Relaxed structures from a DFT study of Ca on In's site at the antiphase boundary on (110) in InAs (F-43m)

They can include metastable forms and reference structures, such as a clean host or a free molecule. Learned potentials proposed many of the starting structures, and made any amorphous part.

A guest at one site (As64CaIn63, charge -1), relaxed in r2SCAN:
128
Lattice="8.6396 -6.1091 0 8.6396 6.1091 0 0 0 34.6394" pbc="T T T"
As 4.309 -1.268 1.005
As 12.969 -1.268 1.005
As 8.639 -1.247 1.009
As 8.639 4.854 0.969
In 6.486 -2.778 1.103
In 10.793 -2.778 1.103
In 6.489 3.316 1.09
In 10.79 3.316 1.09
In 8.639 -5.873 3.148
In 4.277 0.291 3.14
In 13.002 0.291 3.14
In 8.639 0.265 3.184
As 6.459 1.767 3.23
As 10.82 1.767 3.23
As 6.505 -4.284 3.27
As 10.774 -4.284 3.27
As 8.639 4.751 5.208
As 8.639 -1.255 5.332
As 4.256 -1.179 5.31
As 13.022 -1.179 5.31
In 6.399 -2.684 5.429
In 10.879 -2.684 5.429
In 6.478 3.316 5.394
In 10.801 3.316 5.394
Ca 8.639 -5.655 7.314
As 6.504 1.689 7.546
As 10.775 1.689 7.546
As 6.259 -4.239 7.579
As 11.019 -4.239 7.579
In 4.36 0.135 7.621
In 8.639 0.124 7.593
In 12.919 0.135 7.621
In 8.639 4.444 9.466
In 4.261 -1.681 9.71
In 8.639 -1.683 9.684
In 13.017 -1.681 9.71
As 6.497 2.809 9.731
As 10.781 2.809 9.731
As 6.438 -3.198 9.776
As 10.84 -3.198 9.776
In 6.45 1.174 11.842
In 10.828 1.174 11.842
As 8.639 -0.311 11.948
In 2.116 1.196 11.858
In 15.162 1.196 11.858
As 8.639 5.739 11.868
As 4.276 -0.313 11.973
As 13.002 -0.313 11.973
As 6.484 -3.35 14.019
As 10.794 -3.35 14.019
As 6.491 2.742 14.004
As 10.787 2.742 14.004
In 4.306 -1.849 14.098
In 8.639 -1.822 14.097
In 12.972 -1.848 14.098
In 8.639 4.3 14.06
As 4.318 -0.302 16.248
As 12.96 -0.302 16.248
In 2.156 1.224 16.168
In 6.479 1.226 16.163
In 10.799 1.226 16.163
In 15.122 1.224 16.168
As 8.639 5.803 16.245
As 8.639 -0.298 16.257
As 6.478 -3.357 18.339
As 10.8 -3.357 18.339
As 6.478 2.753 18.336
As 10.8 2.753 18.336
In 4.319 -1.826 18.403
In 8.639 -1.832 18.405
In 12.959 -1.827 18.403
In 8.639 4.28 18.399
In 2.159 1.222 20.481
In 6.479 1.223 20.479
In 10.799 1.223 20.479
In 15.119 1.222 20.481
As 4.319 -0.303 20.576
As 8.639 -0.303 20.575
As 12.959 -0.303 20.576
As 8.639 5.805 20.573
As 6.479 -3.377 22.644
As 10.799 -3.377 22.644
As 6.479 2.731 22.642
As 10.799 2.731 22.642
In 4.319 -1.859 22.725
In 8.639 -1.858 22.725
In 12.959 -1.859 22.725
In 8.639 4.251 22.722
As 4.319 -0.214 24.859
As 8.639 -0.214 24.859
As 12.959 -0.214 24.859
In 2.159 1.366 24.907
In 6.479 1.366 24.905
In 10.799 1.366 24.905
In 15.119 1.367 24.907
As 8.639 5.896 24.855
In 6.479 -2.926 26.991
In 10.799 -2.926 26.991
As 4.319 -1.346 27.036
As 8.639 -1.346 27.037
As 12.959 -1.346 27.036
In 6.48 3.183 26.988
In 10.798 3.183 26.988
As 8.639 4.764 27.032
In 8.639 -5.808 29.162
In 4.319 0.299 29.17
In 8.639 0.297 29.172
In 12.96 0.299 29.17
As 6.479 -4.29 29.255
As 10.799 -4.29 29.255
As 6.479 1.817 29.25
As 10.799 1.817 29.25
As 4.318 -1.255 31.32
As 8.639 -1.259 31.321
As 12.961 -1.255 31.32
As 8.639 4.851 31.305
In 6.477 -2.781 31.42
In 10.802 -2.781 31.42
In 6.479 3.326 31.414
In 10.8 3.326 31.413
In 8.639 -5.834 33.467
In 4.315 0.267 33.496
In 8.639 0.27 33.489
In 12.963 0.267 33.496
As 6.479 -4.307 33.566
As 10.8 -4.307 33.566
As 6.478 1.793 33.554
As 10.8 1.793 33.554

A guest at one site (As64CaIn63, charge -1), relaxed in r2SCAN:
128
Lattice="8.6396 -6.1091 0 8.6396 6.1091 0 0 0 34.6394" pbc="T T T"
In 10.804 -2.778 1.037
As 4.345 -1.264 0.973
As 8.663 -1.209 0.994
As 12.945 -1.209 0.994
As 8.623 4.846 0.972
In 6.524 -2.751 1.056
In 10.804 3.348 1.083
In 6.444 3.358 1.056
In 8.668 -5.817 3.107
As 10.804 -4.325 3.129
In 4.3 0.292 3.107
As 6.526 -4.245 3.224
In 8.589 0.343 3.152
In 13.018 0.343 3.152
As 10.804 1.812 3.232
As 6.443 1.864 3.224
As 4.28 -1.193 5.307
As 8.547 -1.137 5.283
As 13.06 -1.137 5.283
As 8.688 4.916 5.306
In 6.453 -2.675 5.395
In 6.515 3.435 5.396
In 10.804 3.362 5.396
Ca 10.804 -2.778 5.483
As 6.505 -4.365 7.544
In 8.602 0.155 7.546
In 13.005 0.156 7.545
As 6.463 1.744 7.544
As 10.804 1.699 7.53
In 8.639 -5.995 7.615
In 4.329 0.115 7.615
As 10.804 -4.474 7.749
As 6.529 -3.272 9.74
In 4.364 -1.723 9.666
In 8.67 -1.668 9.651
In 12.938 -1.668 9.65
As 6.439 2.838 9.74
As 10.804 2.851 9.7
In 8.604 4.386 9.665
As 10.804 -3.274 9.849
In 6.466 1.183 11.848
In 10.803 1.212 11.832
In 15.14 1.183 11.848
As 4.314 -0.342 11.937
As 8.645 -0.309 11.932
As 12.962 -0.309 11.932
In 2.163 1.189 11.925
As 8.652 5.768 11.937
As 6.491 -3.359 14.006
As 6.476 2.75 14.006
As 10.803 2.749 14.009
As 10.803 -3.349 14.061
In 4.326 -1.84 14.091
In 8.644 -1.823 14.084
In 12.963 -1.822 14.083
In 8.641 4.269 14.09
As 4.323 -0.302 16.245
As 8.639 -0.295 16.242
As 12.967 -0.295 16.242
In 2.164 1.226 16.198
In 6.478 1.23 16.166
In 10.803 1.225 16.164
In 15.128 1.23 16.166
As 8.644 5.807 16.244
As 6.485 -3.351 18.332
As 6.482 2.758 18.332
As 10.803 2.757 18.329
As 10.803 -3.346 18.35
In 4.324 -1.826 18.4
In 8.642 -1.821 18.399
In 12.965 -1.821 18.399
In 8.642 4.283 18.4
In 2.164 1.228 20.486
In 6.482 1.229 20.477
In 10.803 1.23 20.475
In 15.125 1.229 20.477
As 4.323 -0.298 20.567
As 8.643 -0.294 20.566
As 12.964 -0.294 20.566
As 8.644 5.811 20.567
As 6.485 -3.367 22.633
As 10.803 -3.365 22.636
As 6.482 2.742 22.633
As 10.803 2.742 22.632
In 4.324 -1.85 22.719
In 8.643 -1.848 22.718
In 12.963 -1.847 22.718
In 8.643 4.259 22.719
As 4.323 -0.202 24.845
As 8.643 -0.198 24.844
As 12.964 -0.198 24.844
As 8.644 5.907 24.845
In 2.164 1.378 24.897
In 6.482 1.379 24.898
In 10.803 1.38 24.898
In 15.125 1.379 24.898
In 6.485 -2.909 26.977
In 10.803 -2.907 26.968
As 4.324 -1.332 27.022
As 8.644 -1.329 27.021
As 12.963 -1.329 27.021
In 6.482 3.2 26.977
In 10.803 3.199 26.979
As 8.643 4.777 27.022
In 8.643 -5.794 29.156
As 6.486 -4.273 29.236
As 10.804 -4.276 29.22
In 4.325 0.315 29.156
In 8.641 0.319 29.158
In 12.966 0.319 29.157
As 6.481 1.836 29.236
As 10.804 1.833 29.237
As 4.326 -1.241 31.3
As 8.644 -1.231 31.305
As 12.963 -1.231 31.304
As 8.642 4.868 31.3
In 6.489 -2.762 31.4
In 10.804 -2.757 31.372
In 6.479 3.347 31.4
In 10.804 3.349 31.397
In 8.651 -5.824 33.474
As 6.494 -4.296 33.535
As 10.804 -4.288 33.499
In 4.317 0.285 33.474
In 8.646 0.301 33.479
In 12.962 0.3 33.479
As 6.474 1.814 33.535
As 10.804 1.829 33.54

A guest at one site (As64CaIn63, charge -1), relaxed in r2SCAN:
128
Lattice="8.6396 -6.1091 0 8.6396 6.1091 0 0 0 34.6394" pbc="T T T"
As 8.642 4.768 0.852
As 4.283 -1.206 0.998
As 8.642 -1.247 1.006
As 13.001 -1.206 0.997
In 6.489 3.315 1.031
In 10.794 3.316 1.029
In 6.435 -2.725 1.095
In 10.849 -2.725 1.093
Ca 8.644 -5.83 3.132
In 8.646 0.291 3.158
In 4.342 0.353 3.153
In 12.946 0.352 3.154
As 6.515 1.831 3.239
As 10.774 1.833 3.238
As 6.386 -4.193 3.252
As 10.903 -4.192 3.251
As 4.272 -1.174 5.323
As 8.643 -1.23 5.314
As 13.012 -1.173 5.324
In 6.422 -2.684 5.385
In 10.864 -2.685 5.386
In 6.493 3.345 5.44
In 10.792 3.344 5.442
As 8.643 4.803 5.431
As 6.501 -4.354 7.536
As 10.788 -4.355 7.536
In 8.644 -5.966 7.61
In 8.643 0.141 7.563
In 4.274 0.151 7.592
In 13.016 0.151 7.593
As 6.457 1.685 7.564
As 10.831 1.684 7.565
As 6.485 -3.242 9.723
As 10.802 -3.241 9.722
In 4.312 -1.682 9.659
In 8.643 -1.663 9.659
In 12.976 -1.682 9.66
As 6.492 2.846 9.725
As 10.795 2.847 9.724
In 8.643 4.447 9.69
In 2.163 1.211 11.837
In 6.484 1.205 11.845
In 10.803 1.206 11.845
In 15.125 1.209 11.838
As 4.321 -0.311 11.931
As 8.644 -0.311 11.938
As 12.965 -0.311 11.931
As 8.644 5.799 11.963
As 6.482 -3.348 14.003
As 10.806 -3.348 14.004
As 6.484 2.761 14.007
As 10.804 2.761 14.008
In 4.323 -1.82 14.084
In 8.644 -1.825 14.086
In 12.965 -1.82 14.084
In 8.644 4.285 14.106
As 4.324 -0.292 16.24
As 8.644 -0.293 16.239
As 12.964 -0.292 16.24
In 2.165 1.236 16.163
In 6.483 1.234 16.164
In 10.804 1.234 16.164
In 15.123 1.237 16.163
As 8.644 5.821 16.252
As 6.484 -3.346 18.328
As 10.804 -3.346 18.328
As 6.485 2.761 18.329
As 10.803 2.761 18.329
In 4.323 -1.82 18.398
In 8.644 -1.82 18.397
In 12.965 -1.82 18.398
In 8.644 4.289 18.404
In 2.165 1.232 20.475
In 6.483 1.229 20.475
In 10.804 1.229 20.474
In 15.123 1.232 20.475
As 4.323 -0.296 20.563
As 8.644 -0.296 20.563
As 12.965 -0.296 20.563
As 8.644 5.816 20.565
As 6.483 -3.368 22.632
As 10.805 -3.368 22.632
As 6.484 2.738 22.631
As 10.804 2.738 22.631
In 4.323 -1.851 22.718
In 8.644 -1.851 22.718
In 12.965 -1.851 22.718
In 8.644 4.256 22.714
As 4.323 -0.205 24.843
As 8.644 -0.206 24.845
As 12.964 -0.205 24.843
As 8.644 5.906 24.832
In 2.164 1.376 24.899
In 6.484 1.374 24.899
In 10.804 1.374 24.899
In 15.123 1.376 24.899
In 6.48 -2.917 26.983
In 10.807 -2.917 26.983
As 4.322 -1.337 27.02
As 8.643 -1.342 27.02
As 12.965 -1.337 27.02
In 6.484 3.192 26.98
In 10.803 3.192 26.979
As 8.644 4.773 27.006
In 8.644 -5.796 29.132
As 6.484 -4.278 29.242
As 10.803 -4.278 29.242
In 4.318 0.306 29.162
In 8.644 0.302 29.159
In 12.968 0.306 29.162
As 6.484 1.817 29.231
As 10.803 1.818 29.231
As 4.311 -1.259 31.299
As 12.975 -1.259 31.299
As 8.643 -1.241 31.309
As 8.643 4.86 31.257
In 6.485 -2.767 31.412
In 10.801 -2.767 31.413
In 6.492 3.326 31.398
In 10.794 3.326 31.398
In 8.643 -5.852 33.44
In 4.282 0.28 33.463
In 8.643 0.28 33.493
In 13.007 0.281 33.462
As 6.455 1.771 33.519
As 10.832 1.769 33.519
As 6.504 -4.28 33.558
As 10.784 -4.282 33.558

A guest at one site (As64CaIn63, charge -1), relaxed in r2SCAN:
128
Lattice="8.6396 -6.1091 0 8.6396 6.1091 0 0 0 34.6394" pbc="T T T"
As 4.294 -1.216 1.002
As 8.565 -1.148 0.991
As 13.043 -1.146 0.992
As 8.676 4.892 1.002
In 6.471 -2.696 1.068
In 10.806 3.347 1.073
In 6.497 3.414 1.068
Ca 10.805 -2.821 1.157
In 8.59 0.336 3.127
In 13.013 0.337 3.129
In 8.64 -5.853 3.204
As 6.523 -4.254 3.242
In 4.323 0.256 3.206
As 10.801 1.809 3.238
As 6.441 1.855 3.241
As 10.801 -4.423 3.466
As 4.359 -1.275 5.349
As 8.654 -1.195 5.303
As 12.953 -1.197 5.303
As 8.608 4.835 5.349
In 6.53 -2.756 5.419
In 10.803 -2.734 5.444
In 6.439 3.353 5.418
In 10.803 3.363 5.384
As 10.802 1.721 7.541
In 8.661 -5.973 7.577
As 6.496 -4.407 7.552
As 10.802 -4.369 7.578
In 4.304 0.136 7.577
In 8.645 0.14 7.571
In 12.959 0.14 7.569
As 6.469 1.702 7.552
As 6.486 -3.256 9.719
In 4.318 -1.682 9.658
In 8.649 -1.678 9.659
In 12.957 -1.677 9.659
As 10.803 2.844 9.722
As 6.48 2.853 9.719
In 8.648 4.426 9.657
As 10.803 -3.262 9.761
In 6.48 1.206 11.84
In 10.803 1.198 11.842
In 15.126 1.206 11.84
As 4.326 -0.32 11.933
As 8.639 -0.314 11.931
As 12.967 -0.314 11.931
In 2.164 1.195 11.865
As 8.641 5.789 11.932
As 6.485 -3.353 14.003
As 10.804 -3.349 14.012
As 6.482 2.757 14.003
As 10.804 2.758 14
In 4.326 -1.828 14.086
In 8.643 -1.824 14.084
In 12.965 -1.824 14.084
In 8.642 4.282 14.086
As 4.323 -0.295 16.237
As 8.644 -0.293 16.236
As 12.964 -0.293 16.236
In 2.164 1.233 16.168
In 6.483 1.232 16.163
In 10.804 1.234 16.161
In 15.125 1.232 16.163
As 8.645 5.814 16.237
As 6.485 -3.347 18.324
As 10.804 -3.345 18.325
As 6.483 2.762 18.324
As 10.804 2.761 18.324
In 4.325 -1.821 18.397
In 8.644 -1.819 18.396
In 12.964 -1.819 18.396
In 8.644 4.288 18.397
In 2.164 1.231 20.469
In 6.483 1.232 20.473
In 10.804 1.232 20.474
In 15.125 1.232 20.473
As 4.324 -0.295 20.559
As 8.644 -0.293 20.559
As 12.964 -0.293 20.559
As 8.644 5.815 20.559
As 6.485 -3.366 22.627
As 10.804 -3.364 22.618
As 6.483 2.744 22.627
As 10.804 2.743 22.628
In 4.324 -1.848 22.716
In 8.644 -1.846 22.717
In 12.964 -1.846 22.717
In 8.644 4.261 22.716
As 4.325 -0.2 24.837
As 8.641 -0.196 24.838
As 12.966 -0.196 24.838
As 8.643 5.909 24.838
In 2.164 1.379 24.883
In 6.482 1.384 24.898
In 10.804 1.381 24.899
In 15.126 1.384 24.898
In 10.804 -2.902 26.95
In 6.488 -2.907 26.98
As 4.324 -1.333 27.014
As 8.645 -1.324 27.017
As 12.962 -1.324 27.017
In 6.478 3.202 26.98
In 10.804 3.2 26.979
As 8.643 4.775 27.014
In 8.652 -5.798 29.155
As 6.494 -4.282 29.23
As 10.803 -4.268 29.195
In 4.315 0.312 29.156
In 8.646 0.323 29.163
In 12.961 0.322 29.166
As 6.473 1.827 29.23
As 10.804 1.842 29.236
As 4.346 -1.269 31.281
As 8.663 -1.212 31.314
As 12.945 -1.215 31.314
As 8.622 4.841 31.282
In 6.525 -2.754 31.383
In 10.803 -2.783 31.378
In 10.803 3.349 31.41
In 6.445 3.354 31.384
In 8.656 -5.831 33.436
As 10.802 -4.354 33.445
In 4.307 0.278 33.434
As 6.523 -4.25 33.538
In 8.593 0.338 33.49
In 13.011 0.338 33.489
As 10.802 1.815 33.546
As 6.442 1.858 33.539
